Relaxed surfaces of ZrRuSb (F-43m)

Miller indices refer to the conventional cell with roughly a = 6.3 Å. A slab's termination, or an adsorbate's site, needn't be the most stable one. Unless it was free, the lattice is the bulk crystal's, which may come from another functional.

A (111) slab (2 Ru, 2 Sb and 2 Zr atoms), relaxed in RPBE with the first 3 atoms held:
6
Lattice="4.5111 0 0 -2.2556 3.9068 0 0 0 20.525" pbc="T T F"
Sb 0 2.605 6.415
Ru 2.256 1.302 7.171
Zr 0 0 8.092
Sb 2.256 1.302 9.906
Ru 0 0 10.801
Zr 0 2.605 11.61

A (111) slab (2 Ru, 2 Sb and 2 Zr atoms), relaxed in RPBE with the first 3 atoms held:
6
Lattice="4.5111 0 0 -2.2556 3.9068 0 0 0 20.525" pbc="T T F"
Zr 0 2.605 6.38
Ru 0 0 7.171
Sb 2.256 1.302 8.092
Zr 0 0 9.87
Ru 2.256 1.302 10.839
Sb 0 2.605 11.58

A (111) slab with H added as an adsorbate (1 H, 6 Ru, 6 Sb and 6 Zr atoms), relaxed in RPBE with the first 9 atoms held:
19
Lattice="0 7.8135 0 -6.7667 3.9068 0 0 0 20.525" pbc="T T F"
Sb -4.511 2.605 6.415
Sb 0 2.605 6.415
Sb -2.256 6.511 6.415
Ru -2.256 1.302 7.171
Ru -4.511 5.209 7.171
Ru 0 5.209 7.171
Zr 0 0 8.092
Zr -2.256 3.907 8.092
Zr -4.511 7.814 8.092
Sb -4.533 5.196 9.886
Sb -0.004 5.228 9.909
Sb -2.241 9.103 9.909
Ru -2.264 3.904 10.785
Ru -4.518 7.808 10.785
Ru -6.73 3.928 10.975
Zr -4.498 2.617 11.603
Zr -6.75 6.517 11.603
Zr -2.322 6.473 11.591
H -0.638 7.445 12.54

A (111) slab with H added as an adsorbate (1 H, 6 Ru, 6 Sb and 6 Zr atoms), relaxed in RPBE with the first 9 atoms held:
19
Lattice="0 7.8135 0 -6.7667 3.9068 0 0 0 20.525" pbc="T T F"
Sb -4.511 2.605 6.415
Sb 0 2.605 6.415
Sb -2.256 6.511 6.415
Ru -2.256 1.302 7.171
Ru -4.511 5.209 7.171
Ru 0 5.209 7.171
Zr 0 0 8.092
Zr -2.256 3.907 8.092
Zr -4.511 7.814 8.092
Sb -2.248 1.298 9.888
Sb -4.525 5.199 9.906
Sb -6.765 9.133 9.906
Ru -2.245 3.916 10.788
Ru -4.514 7.799 10.788
Ru -6.742 3.892 10.948
Zr -4.522 2.611 11.59
Zr -0.005 2.637 11.613
Zr -2.286 6.499 11.613
H -0.722 0.417 12.457
